Relaxed structures: Pnma Co2Si(100) on P21/m HfSe3(001)

3 cells of Co2Si(100) on 4 of HfSe3(001), with [010] along [010]; the film is strained by +2.7% and +1.7% in the plane and −1.3% along its normal. The learned potential PET-MAD placed the film on the substrate, for up to three pairs of terminations. DFT then relaxed up to 6 Å on each side of the interface, with the rest of the substrate held and the rest of the film rigid, and the same atoms of each slab alone.

The interface (60 Co, 24 Hf, 72 Se and 30 Si atoms), relaxed in r2SCAN+rVV10:
186
Lattice="3.723 0 0 0 21.5062 0 0 0 51.2" pbc="T T F"
Se 0.925 2.143 6.879
Se 0.932 5.163 6.858
Se 0.925 7.519 6.879
Se 0.932 10.54 6.858
Se 0.925 12.896 6.879
Se 0.932 15.916 6.858
Se 0.925 18.272 6.879
Se 0.932 21.293 6.858
Hf 2.79 0.96 8.479
Hf 2.79 6.336 8.479
Hf 2.79 11.713 8.479
Hf 2.79 17.089 8.479
Se 2.792 3.65 9.469
Se 2.792 9.026 9.469
Se 2.792 14.403 9.469
Se 2.792 19.779 9.469
Se 0.93 0.956 10.449
Se 0.93 6.333 10.449
Se 0.93 11.709 10.449
Se 0.93 17.086 10.449
Hf 0.931 3.645 11.436
Hf 0.931 9.022 11.436
Hf 0.931 14.398 11.436
Hf 0.931 19.775 11.436
Se 2.792 2.452 13.034
Se 2.792 7.828 13.034
Se 2.792 13.205 13.034
Se 2.792 18.581 13.034
Se 2.792 4.816 13.066
Se 2.792 10.193 13.066
Se 2.792 15.569 13.066
Se 2.792 20.946 13.066
Se 0.931 1.014 16.276
Se 0.931 3.378 16.308
Se 0.931 6.39 16.276
Se 0.931 8.754 16.308
Se 0.931 11.767 16.276
Se 0.931 14.131 16.308
Se 0.931 17.143 16.276
Se 0.931 19.508 16.308
Hf 2.792 2.184 17.906
Hf 2.792 7.561 17.906
Hf 2.792 12.937 17.906
Hf 2.792 18.314 17.906
Se 2.792 4.875 18.885
Se 2.792 10.252 18.885
Se 2.792 15.629 18.885
Se 2.792 21.005 18.885
Se 0.931 2.185 19.872
Se 0.931 7.561 19.872
Se 0.931 12.938 19.872
Se 0.931 18.314 19.872
Hf 0.931 4.876 20.851
Hf 0.931 10.253 20.851
Hf 0.931 15.629 20.851
Hf 0.931 21.006 20.851
Se 2.792 3.683 22.449
Se 2.792 9.059 22.449
Se 2.792 14.436 22.449
Se 2.792 19.812 22.449
Se 2.792 0.67 22.481
Se 2.792 6.047 22.481
Se 2.792 11.423 22.481
Se 2.792 16.8 22.481
Se 0.931 2.244 25.692
Se 0.931 4.609 25.724
Se 0.931 7.621 25.692
Se 0.931 9.985 25.724
Se 0.931 12.998 25.692
Se 0.931 15.362 25.724
Se 0.931 18.374 25.692
Se 0.931 20.738 25.724
Hf 2.792 3.415 27.321
Hf 2.792 8.792 27.321
Hf 2.792 14.168 27.321
Hf 2.792 19.545 27.321
Se 2.719 0.705 28.232
Se 2.815 6.076 28.341
Se 2.893 11.484 28.403
Se 2.696 16.829 28.366
Se 0.909 3.393 29.266
Se 0.989 8.751 29.281
Se 0.901 14.138 29.347
Se 0.951 19.49 29.286
Hf 0.826 0.663 30.164
Hf 0.985 5.985 30.299
Hf 0.799 16.788 30.318
Hf 1.089 11.46 30.404
Se 2.587 1.966 31.591
Se 2.873 7.334 31.727
Se 3.042 9.876 31.749
Se 2.758 20.907 31.713
Se 2.435 15.642 31.965
Se 2.694 4.699 32.064
Se 3.01 12.629 32.114
Se 3.377 18.39 32.167
Co 1.247 10.379 33.222
Co 1.6 17.405 33.285
Co 1.658 2.885 33.456
Co 3.118 14.312 33.706
Co 3.332 0.002 33.862
Co 3.209 7.126 33.937
Co 3.21 11.839 34.339
Co 3.233 4.719 34.377
Co 3.388 19.035 34.446
Si 3.195 9.489 34.5
Si 3.415 2.334 34.624
Si 3.335 16.637 34.582
Si 1.344 13.063 34.883
Si 1.506 20.215 34.911
Si 1.371 5.883 34.98
Co 1.355 8.227 35.124
Co 1.402 15.385 35.126
Co 1.485 1.004 35.157
Co 1.409 3.546 35.739
Co 1.353 10.695 35.675
Co 1.486 17.827 35.722
Co 3.227 13.814 36.085
Co 3.346 20.964 36.14
Co 3.256 6.644 36.178
Co 3.328 1.929 36.824
Si 3.278 4.304 36.848
Co 3.248 9.138 36.767
Si 3.235 11.491 36.825
Co 3.273 16.265 36.8
Si 3.326 18.629 36.846
Si 1.457 0.706 37.387
Si 1.394 7.905 37.364
Co 1.382 12.702 37.434
Si 1.409 15.045 37.354
Co 1.408 5.536 37.464
Co 1.462 19.854 37.456
Co 1.44 3.07 38.106
Co 1.403 10.247 38.077
Co 1.421 17.392 38.097
Co 3.268 7.12 38.498
Co 3.275 14.263 38.47
Co 3.302 21.429 38.489
Co 3.281 4.632 39.112
Co 3.281 11.8 39.112
Co 3.281 18.969 39.112
Si 3.282 2.26 39.219
Si 3.282 9.429 39.219
Si 3.282 16.598 39.219
Si 1.42 5.852 39.709
Si 1.42 13.021 39.709
Si 1.42 20.189 39.709
Co 1.42 1.045 39.84
Co 1.42 8.213 39.84
Co 1.42 15.382 39.84
Co 1.419 3.49 40.467
Co 1.419 10.659 40.467
Co 1.419 17.827 40.467
Co 3.282 6.663 40.832
Co 3.282 13.831 40.832
Co 3.282 21 40.832
Co 3.28 1.932 41.488
Si 3.281 4.291 41.518
Co 3.28 9.101 41.488
Si 3.281 11.459 41.518
Co 3.28 16.27 41.488
Si 3.281 18.628 41.518
Si 1.42 0.747 42.104
Co 1.419 5.519 42.092
Si 1.42 7.916 42.104
Co 1.419 12.687 42.092
Si 1.42 15.085 42.104
Co 1.419 19.856 42.092
Co 1.419 3.126 42.888
Co 1.419 10.295 42.888
Co 1.419 17.464 42.888
Co 3.279 7.001 43.23
Co 3.279 14.169 43.23
Co 3.279 21.338 43.23
Co 3.281 4.644 43.707
Co 3.281 11.813 43.707
Co 3.281 18.982 43.707
Si 3.282 2.229 43.855
Si 3.282 9.398 43.855
Si 3.282 16.567 43.855
Si 1.419 5.916 44.288
Si 1.419 13.085 44.288
Si 1.419 20.254 44.288
Co 1.419 1.017 44.368
Co 1.419 8.185 44.368
Co 1.419 15.354 44.368

The strained slab of Pnma Co2Si(100) alone (60 Co and 30 Si atoms), relaxed in r2SCAN+rVV10:
90
Lattice="3.723 0 0 0 21.5062 0 0 0 24" pbc="T T F"
Co 1.433 3.243 6.622
Co 1.433 10.412 6.622
Co 1.433 17.581 6.622
Co 3.294 6.981 6.857
Co 3.294 14.149 6.857
Co 3.294 21.318 6.857
Si 3.294 2.11 7.374
Si 3.294 9.278 7.374
Si 3.294 16.447 7.374
Si 1.433 5.799 7.603
Si 1.433 12.968 7.602
Si 1.433 20.137 7.602
Co 3.294 4.489 7.658
Co 3.294 11.658 7.658
Co 3.294 18.827 7.658
Co 1.432 0.97 8.107
Co 1.432 8.139 8.107
Co 1.432 15.308 8.107
Co 1.433 3.41 8.831
Co 1.433 10.579 8.831
Co 1.433 17.747 8.832
Co 3.294 6.564 9.107
Co 3.294 13.733 9.107
Co 3.294 20.901 9.107
Co 3.294 1.865 9.747
Co 3.294 9.034 9.747
Co 3.294 16.203 9.747
Si 3.294 4.228 9.923
Si 3.294 11.397 9.923
Si 3.294 18.566 9.923
Si 1.433 0.635 10.34
Si 1.433 7.804 10.34
Si 1.433 14.973 10.34
Co 1.432 5.465 10.476
Co 1.432 12.634 10.476
Co 1.432 19.802 10.476
Co 1.433 2.957 11.135
Co 1.433 10.126 11.135
Co 1.433 17.295 11.135
Co 3.294 7.033 11.483
Co 3.294 14.202 11.483
Co 3.294 21.37 11.483
Co 3.293 4.549 12.135
Co 3.293 11.718 12.135
Co 3.293 18.886 12.135
Si 3.295 2.177 12.241
Si 3.295 9.346 12.241
Si 3.295 16.515 12.241
Si 1.433 5.769 12.732
Si 1.433 12.938 12.732
Si 1.433 20.107 12.732
Co 1.432 0.962 12.862
Co 1.432 8.131 12.862
Co 1.432 15.3 12.862
Co 1.432 3.407 13.489
Co 1.432 10.576 13.489
Co 1.432 17.745 13.489
Co 3.294 6.58 13.855
Co 3.294 13.749 13.855
Co 3.294 20.917 13.855
Co 3.293 1.85 14.511
Si 3.294 4.208 14.541
Co 3.293 9.018 14.511
Si 3.294 11.377 14.541
Co 3.293 16.187 14.511
Si 3.294 18.546 14.541
Si 1.432 0.664 15.127
Co 1.432 5.436 15.115
Si 1.432 7.833 15.127
Co 1.432 12.605 15.115
Si 1.432 15.002 15.127
Co 1.432 19.773 15.115
Co 1.431 3.043 15.91
Co 1.431 10.212 15.91
Co 1.431 17.381 15.91
Co 3.292 6.918 16.253
Co 3.292 14.087 16.253
Co 3.292 21.256 16.253
Co 3.294 4.561 16.73
Co 3.294 11.73 16.73
Co 3.294 18.899 16.73
Si 3.294 2.147 16.877
Si 3.294 9.316 16.877
Si 3.294 16.484 16.877
Si 1.432 5.834 17.311
Si 1.432 13.002 17.311
Si 1.432 20.171 17.311
Co 1.432 0.934 17.391
Co 1.432 8.103 17.391
Co 1.432 15.271 17.391

The interface (60 Co, 24 Hf, 72 Se and 30 Si atoms), relaxed in r2SCAN+rVV10:
186
Lattice="3.723 0 0 0 21.5062 0 0 0 51.2" pbc="T T F"
Se 0.932 5.163 6.641
Se 0.932 10.54 6.641
Se 0.932 15.916 6.641
Se 0.932 21.293 6.641
Se 0.925 2.143 6.662
Se 0.925 7.519 6.662
Se 0.925 12.896 6.662
Se 0.925 18.272 6.662
Hf 2.79 0.96 8.262
Hf 2.79 6.336 8.262
Hf 2.79 11.713 8.262
Hf 2.79 17.089 8.262
Se 2.792 3.65 9.252
Se 2.792 9.026 9.252
Se 2.792 14.403 9.252
Se 2.792 19.779 9.252
Se 0.93 0.956 10.232
Se 0.93 6.333 10.232
Se 0.93 11.709 10.232
Se 0.93 17.086 10.232
Hf 0.931 3.645 11.219
Hf 0.931 9.022 11.219
Hf 0.931 14.398 11.219
Hf 0.931 19.775 11.219
Se 2.792 2.452 12.816
Se 2.792 4.816 12.849
Se 2.792 7.828 12.816
Se 2.792 10.193 12.849
Se 2.792 13.205 12.816
Se 2.792 15.569 12.849
Se 2.792 18.581 12.816
Se 2.792 20.946 12.849
Se 0.931 1.014 16.059
Se 0.931 3.378 16.091
Se 0.931 6.39 16.059
Se 0.931 8.754 16.091
Se 0.931 11.767 16.059
Se 0.931 14.131 16.091
Se 0.931 17.143 16.059
Se 0.931 19.508 16.091
Hf 2.792 2.184 17.689
Hf 2.792 7.561 17.689
Hf 2.792 12.937 17.689
Hf 2.792 18.314 17.689
Se 2.792 4.875 18.668
Se 2.792 10.252 18.668
Se 2.792 15.629 18.668
Se 2.792 21.005 18.668
Se 0.931 2.185 19.655
Se 0.931 7.561 19.655
Se 0.931 12.938 19.655
Se 0.931 18.314 19.655
Hf 0.931 4.876 20.634
Hf 0.931 10.253 20.634
Hf 0.931 15.629 20.634
Hf 0.931 21.006 20.634
Se 2.792 3.683 22.232
Se 2.792 9.059 22.232
Se 2.792 14.436 22.232
Se 2.792 19.812 22.232
Se 2.792 0.67 22.264
Se 2.792 6.047 22.264
Se 2.792 11.423 22.264
Se 2.792 16.8 22.264
Se 0.931 2.244 25.474
Se 0.931 4.609 25.507
Se 0.931 7.621 25.474
Se 0.931 9.985 25.507
Se 0.931 12.998 25.474
Se 0.931 15.362 25.507
Se 0.931 18.374 25.474
Se 0.931 20.738 25.507
Hf 2.792 3.415 27.104
Hf 2.792 8.792 27.104
Hf 2.792 14.168 27.104
Hf 2.792 19.545 27.104
Se 2.792 0.73 28.091
Se 2.792 6.09 28.128
Se 2.792 11.513 28.125
Se 2.792 16.856 28.13
Se 0.931 8.845 29.043
Se 0.931 19.514 29.02
Se 0.931 3.403 29.131
Se 0.931 14.19 29.078
Hf 0.931 0.671 30.073
Hf 0.93 6.084 30.119
Hf 0.93 11.537 30.084
Hf 0.93 16.906 30.098
Se 2.792 7.599 31.35
Se 2.792 20.684 31.332
Se 2.791 15.634 31.604
Se 2.792 1.903 31.697
Se 2.792 10.244 31.681
Se 2.791 12.8 31.701
Se 2.792 18.259 31.684
Se 2.791 4.954 31.9
Co 2.789 0.06 33.395
Co 2.789 6.831 33.479
Co 2.789 14.264 33.472
Co 2.789 11.633 33.831
Co 2.788 18.878 34.009
Co 2.788 4.509 34.173
Si 2.788 2.223 34.295
Si 2.788 9.239 34.262
Si 2.788 16.521 34.299
Si 0.927 20.073 34.474
Si 0.927 12.79 34.559
Si 0.927 5.666 34.67
Co 0.927 7.995 34.826
Co 0.927 0.865 34.879
Co 0.927 15.164 34.859
Co 0.927 10.429 35.286
Co 0.927 17.575 35.324
Co 0.927 3.236 35.376
Co 2.788 13.57 35.74
Co 2.788 20.778 35.725
Co 2.788 6.472 35.824
Si 2.788 11.269 36.408
Si 2.788 18.453 36.419
Co 2.788 1.702 36.491
Si 2.788 4.083 36.5
Co 2.788 8.889 36.473
Co 2.788 16.049 36.487
Si 0.927 7.669 37.048
Si 0.927 14.818 37.049
Si 0.927 0.478 37.058
Co 0.927 5.316 37.115
Co 0.927 12.465 37.073
Co 0.927 19.644 37.077
Co 0.927 2.854 37.741
Co 0.927 10.028 37.711
Co 0.927 17.198 37.719
Co 2.788 14.028 38.131
Co 2.788 21.192 38.134
Co 2.788 6.883 38.164
Co 2.788 4.412 38.75
Co 2.788 11.571 38.718
Co 2.788 18.741 38.722
Si 2.788 2.049 38.859
Si 2.788 9.218 38.859
Si 2.788 16.386 38.859
Si 0.926 5.631 39.372
Si 0.926 12.8 39.372
Si 0.926 19.969 39.372
Co 0.927 0.835 39.478
Co 0.927 8.004 39.478
Co 0.927 15.173 39.478
Co 0.925 3.285 40.082
Co 0.925 10.454 40.082
Co 0.925 17.623 40.082
Co 2.787 6.454 40.495
Co 2.787 13.623 40.495
Co 2.787 20.791 40.495
Co 2.789 1.729 41.14
Si 2.787 4.09 41.149
Co 2.789 8.898 41.14
Si 2.787 11.259 41.149
Co 2.789 16.067 41.14
Si 2.787 18.428 41.149
Si 0.927 0.47 41.719
Si 0.927 7.639 41.719
Si 0.927 14.807 41.719
Co 0.925 5.283 41.769
Co 0.925 12.452 41.769
Co 0.925 19.621 41.769
Co 0.927 2.836 42.419
Co 0.927 10.005 42.419
Co 0.927 17.174 42.419
Co 2.788 6.774 42.924
Co 2.788 13.943 42.924
Co 2.788 21.111 42.924
Co 2.787 4.391 43.373
Co 2.787 11.559 43.373
Co 2.787 18.728 43.373
Si 2.791 2.085 43.741
Si 2.791 9.254 43.741
Si 2.791 16.423 43.741
Co 0.928 0.83 43.986
Si 0.926 5.649 44.036
Co 0.928 7.999 43.986
Si 0.926 12.818 44.036
Co 0.928 15.167 43.986
Si 0.926 19.986 44.036
Co 0.927 3.329 44.594
Co 0.927 10.497 44.594
Co 0.927 17.666 44.594

The strained slab of Pnma Co2Si(100) alone (60 Co and 30 Si atoms), relaxed in r2SCAN+rVV10:
90
Lattice="3.723 0 0 0 21.5062 0 0 0 24" pbc="T T F"
Co 2.787 6.971 6.518
Co 2.787 14.14 6.518
Co 2.787 21.309 6.518
Si 2.787 2.111 7.062
Co 2.787 4.475 7.095
Si 2.787 9.28 7.062
Co 2.787 11.644 7.095
Si 2.787 16.449 7.062
Co 2.787 18.812 7.095
Si 0.925 5.66 7.435
Si 0.925 12.829 7.435
Si 0.925 19.997 7.435
Co 0.925 0.811 7.742
Co 0.925 7.98 7.742
Co 0.925 15.148 7.742
Co 0.925 3.185 8.186
Co 0.925 10.354 8.186
Co 0.925 17.523 8.186
Co 2.787 6.459 8.696
Co 2.787 13.627 8.696
Co 2.787 20.796 8.696
Co 2.787 1.72 9.335
Co 2.787 8.889 9.335
Co 2.787 16.057 9.335
Si 2.787 4.08 9.36
Si 2.787 11.248 9.36
Si 2.787 18.417 9.36
Si 0.925 0.516 9.954
Co 0.925 5.325 9.971
Si 0.925 7.685 9.954
Co 0.925 12.494 9.971
Si 0.925 14.854 9.954
Co 0.925 19.662 9.971
Co 0.925 2.874 10.594
Co 0.925 10.043 10.594
Co 0.925 17.212 10.594
Co 2.787 6.897 11.044
Co 2.787 14.066 11.044
Co 2.787 21.235 11.044
Co 2.786 4.429 11.622
Co 2.786 11.597 11.622
Co 2.786 18.766 11.622
Si 2.787 2.07 11.746
Si 2.787 9.239 11.746
Si 2.787 16.408 11.746
Si 0.925 5.653 12.259
Si 0.925 12.822 12.259
Si 0.925 19.991 12.259
Co 0.925 0.857 12.366
Co 0.925 8.026 12.366
Co 0.925 15.194 12.366
Co 0.924 3.307 12.969
Co 0.924 10.475 12.969
Co 0.924 17.644 12.969
Co 2.786 6.475 13.382
Co 2.786 13.644 13.382
Co 2.786 20.813 13.382
Co 2.788 1.751 14.027
Si 2.786 4.112 14.037
Co 2.788 8.919 14.027
Si 2.786 11.28 14.037
Co 2.788 16.088 14.027
Si 2.786 18.449 14.037
Si 0.926 0.491 14.606
Si 0.926 7.66 14.606
Si 0.926 14.829 14.606
Co 0.924 5.305 14.656
Co 0.924 12.474 14.656
Co 0.924 19.642 14.656
Co 0.926 2.858 15.307
Co 0.926 10.027 15.307
Co 0.926 17.195 15.307
Co 2.787 6.795 15.811
Co 2.787 13.964 15.811
Co 2.787 21.133 15.811
Co 2.786 4.412 16.26
Co 2.786 11.581 16.26
Co 2.786 18.75 16.26
Si 2.789 2.107 16.628
Si 2.789 9.275 16.628
Si 2.789 16.444 16.628
Co 0.927 0.851 16.873
Si 0.925 5.67 16.924
Co 0.927 8.02 16.873
Si 0.925 12.839 16.924
Co 0.927 15.189 16.873
Si 0.925 20.008 16.924
Co 0.925 3.35 17.481
Co 0.925 10.519 17.481
Co 0.925 17.688 17.481

The interface (60 Co, 24 Hf, 72 Se and 30 Si atoms), relaxed in r2SCAN+rVV10:
186
Lattice="3.723 0 0 0 21.5062 0 0 0 51.2" pbc="T T F"
Se 0.925 2.143 6.586
Se 0.932 5.163 6.565
Se 0.925 7.519 6.586
Se 0.932 10.54 6.565
Se 0.925 12.896 6.586
Se 0.932 15.916 6.565
Se 0.925 18.272 6.586
Se 0.932 21.293 6.565
Hf 2.79 0.96 8.186
Hf 2.79 6.336 8.186
Hf 2.79 11.713 8.186
Hf 2.79 17.089 8.186
Se 2.792 3.65 9.176
Se 2.792 9.026 9.176
Se 2.792 14.403 9.176
Se 2.792 19.779 9.176
Se 0.93 0.956 10.156
Se 0.93 6.333 10.156
Se 0.93 11.709 10.156
Se 0.93 17.086 10.156
Hf 0.931 3.645 11.143
Hf 0.931 9.022 11.143
Hf 0.931 14.398 11.143
Hf 0.931 19.775 11.143
Se 2.792 2.452 12.741
Se 2.792 7.828 12.741
Se 2.792 13.205 12.741
Se 2.792 18.581 12.741
Se 2.792 4.816 12.773
Se 2.792 10.193 12.773
Se 2.792 15.569 12.773
Se 2.792 20.946 12.773
Se 0.931 1.014 15.983
Se 0.931 3.378 16.015
Se 0.931 6.39 15.983
Se 0.931 8.754 16.015
Se 0.931 11.767 15.983
Se 0.931 14.131 16.015
Se 0.931 17.143 15.983
Se 0.931 19.508 16.015
Hf 2.792 2.184 17.613
Hf 2.792 7.561 17.613
Hf 2.792 12.937 17.613
Hf 2.792 18.314 17.613
Se 2.792 4.875 18.592
Se 2.792 10.252 18.592
Se 2.792 15.629 18.592
Se 2.792 21.005 18.592
Se 0.931 2.185 19.579
Se 0.931 7.561 19.579
Se 0.931 12.938 19.579
Se 0.931 18.314 19.579
Hf 0.931 4.876 20.558
Hf 0.931 10.253 20.558
Hf 0.931 15.629 20.558
Hf 0.931 21.006 20.558
Se 2.792 0.67 22.188
Se 2.792 3.683 22.156
Se 2.792 6.047 22.188
Se 2.792 9.059 22.156
Se 2.792 11.423 22.188
Se 2.792 14.436 22.156
Se 2.792 16.8 22.188
Se 2.792 19.812 22.156
Se 0.931 2.244 25.398
Se 0.931 4.609 25.431
Se 0.931 7.621 25.398
Se 0.931 9.985 25.431
Se 0.931 12.998 25.398
Se 0.931 15.362 25.431
Se 0.931 18.374 25.398
Se 0.931 20.738 25.431
Hf 2.792 3.415 27.028
Hf 2.792 8.792 27.028
Hf 2.792 14.168 27.028
Hf 2.792 19.545 27.028
Se 2.783 0.722 27.948
Se 2.807 11.498 28.041
Se 2.803 6.109 28.083
Se 2.743 16.849 28.055
Se 0.932 3.393 28.985
Se 0.934 8.799 29.011
Se 0.939 14.193 29.013
Se 0.916 19.527 28.961
Hf 0.919 0.67 29.902
Hf 0.947 6.078 30.049
Hf 0.946 11.524 30.024
Hf 0.86 16.866 30.009
Se 2.791 1.941 31.444
Se 2.771 20.973 31.43
Se 2.779 10.184 31.518
Se 2.694 18.111 31.493
Se 2.815 4.881 31.58
Se 2.918 12.883 31.553
Se 0.991 7.623 32.112
Se 0.629 15.239 32.126
Co 2.878 11.606 33.493
Co 2.842 18.648 33.73
Co 2.864 4.43 33.803
Si 2.904 16.405 33.909
Si 2.859 2.122 33.956
Si 2.877 9.334 33.99
Si 1.003 5.537 34.331
Co 1.011 7.978 34.337
Si 1.028 12.633 34.358
Co 1.068 15.15 34.389
Si 0.986 19.805 34.353
Co 0.998 0.731 34.555
Co 0.996 3.129 35.025
Co 1.02 10.362 35.014
Co 0.997 17.487 35.066
Co 2.865 6.37 35.417
Co 2.892 13.492 35.364
Co 2.854 20.654 35.365
Co 2.862 1.588 36.142
Co 2.872 8.777 36.133
Si 2.88 11.191 36.108
Co 2.867 15.931 36.115
Si 2.866 18.327 36.145
Si 2.861 3.973 36.166
Si 1.009 7.533 36.629
Si 1.008 14.692 36.635
Si 1.001 0.366 36.714
Co 1.002 5.196 36.754
Co 1.02 12.35 36.759
Co 1.002 19.521 36.768
Co 1.002 2.731 37.411
Co 1.009 9.898 37.403
Co 1.003 17.059 37.41
Co 2.869 6.771 37.785
Co 2.868 13.919 37.765
Co 2.864 21.073 37.778
Co 2.866 4.29 38.416
Co 2.87 11.445 38.401
Co 2.867 18.613 38.412
Si 2.866 1.931 38.537
Si 2.869 9.102 38.541
Si 2.866 16.257 38.532
Si 1.006 5.504 39.024
Si 1.006 12.673 39.024
Si 1.006 19.842 39.024
Co 1.006 0.708 39.131
Co 1.006 7.877 39.131
Co 1.006 15.046 39.131
Co 1.006 3.177 39.769
Co 1.006 10.346 39.769
Co 1.006 17.515 39.769
Co 2.867 6.289 40.122
Co 2.867 13.458 40.122
Co 2.867 20.627 40.122
Co 2.869 1.62 40.777
Co 2.869 8.789 40.777
Co 2.869 15.958 40.777
Si 2.868 3.975 40.882
Si 2.868 11.144 40.882
Si 2.868 18.313 40.882
Si 1.007 0.368 41.335
Si 1.007 7.537 41.335
Si 1.007 14.706 41.335
Co 1.005 5.181 41.522
Co 1.005 12.35 41.522
Co 1.005 19.519 41.522
Co 1.008 2.693 42.133
Co 1.008 9.862 42.133
Co 1.008 17.03 42.133
Co 2.868 6.744 42.438
Co 2.868 13.913 42.438
Co 2.868 21.081 42.438
Co 2.866 4.279 43.134
Co 2.866 11.448 43.134
Co 2.866 18.617 43.134
Co 1.006 0.652 43.632
Si 2.868 1.965 43.567
Co 1.006 7.821 43.632
Si 2.868 9.134 43.567
Co 1.006 14.99 43.632
Si 2.868 16.303 43.567
Si 1.005 5.425 43.866
Si 1.005 12.593 43.866
Si 1.005 19.762 43.866
Co 1.005 3.118 44.358
Co 1.005 10.287 44.358
Co 1.005 17.455 44.358
Co 2.865 6.555 44.648
Co 2.865 13.723 44.648
Co 2.865 20.892 44.648

The strained slab of Pnma Co2Si(100) alone (60 Co and 30 Si atoms), relaxed in r2SCAN+rVV10:
90
Lattice="3.723 0 0 0 21.5062 0 0 0 24" pbc="T T F"
Co 2.858 4.285 6.599
Co 2.857 11.454 6.6
Co 2.857 18.622 6.6
Si 2.858 2.033 6.689
Si 2.858 9.202 6.689
Si 2.858 16.37 6.689
Si 0.996 5.484 7.09
Si 0.996 12.653 7.09
Si 0.996 19.822 7.09
Co 0.996 0.735 7.272
Co 0.996 7.903 7.272
Co 0.996 15.072 7.272
Co 0.996 3.086 7.771
Co 0.996 10.254 7.77
Co 0.996 17.423 7.771
Co 2.858 6.385 8.095
Co 2.858 13.553 8.095
Co 2.858 20.722 8.095
Co 2.858 1.613 8.89
Si 2.858 4.011 8.858
Co 2.858 8.781 8.89
Si 2.858 11.18 8.858
Co 2.858 15.95 8.89
Si 2.858 18.348 8.858
Si 0.996 0.377 9.446
Si 0.996 7.546 9.446
Si 0.996 14.714 9.446
Co 0.996 5.194 9.491
Co 0.996 12.363 9.491
Co 0.996 19.531 9.491
Co 0.996 2.739 10.145
Co 0.996 9.908 10.145
Co 0.996 17.076 10.145
Co 2.858 6.747 10.513
Co 2.858 13.915 10.513
Co 2.858 21.084 10.513
Co 2.858 4.289 11.139
Co 2.858 11.458 11.139
Co 2.858 18.627 11.139
Si 2.858 1.942 11.288
Si 2.858 9.111 11.288
Si 2.858 16.279 11.288
Si 0.996 5.51 11.764
Si 0.996 12.679 11.764
Si 0.996 19.848 11.764
Co 0.997 0.714 11.87
Co 0.997 7.883 11.87
Co 0.997 15.052 11.87
Co 0.996 3.183 12.508
Co 0.996 10.352 12.508
Co 0.996 17.521 12.508
Co 2.857 6.295 12.862
Co 2.857 13.464 12.862
Co 2.857 20.633 12.862
Co 2.859 1.627 13.516
Co 2.859 8.795 13.516
Co 2.859 15.964 13.516
Si 2.858 3.981 13.622
Si 2.858 11.15 13.622
Si 2.858 18.319 13.622
Si 0.997 0.374 14.074
Si 0.997 7.543 14.074
Si 0.997 14.712 14.074
Co 0.995 5.187 14.261
Co 0.995 12.356 14.261
Co 0.995 19.525 14.261
Co 0.998 2.699 14.873
Co 0.998 9.868 14.873
Co 0.998 17.037 14.873
Co 2.858 6.75 15.178
Co 2.858 13.919 15.178
Co 2.858 21.087 15.178
Co 2.857 4.285 15.874
Co 2.857 11.454 15.874
Co 2.857 18.623 15.874
Si 2.858 1.971 16.307
Si 2.858 9.14 16.307
Si 2.858 16.309 16.307
Co 0.996 0.658 16.371
Co 0.996 7.827 16.371
Co 0.996 14.996 16.371
Si 0.995 5.431 16.606
Si 0.995 12.599 16.606
Si 0.995 19.768 16.606
Co 0.995 3.124 17.098
Co 0.995 10.293 17.098
Co 0.995 17.461 17.098
Co 2.856 6.561 17.388
Co 2.856 13.729 17.388
Co 2.856 20.898 17.388
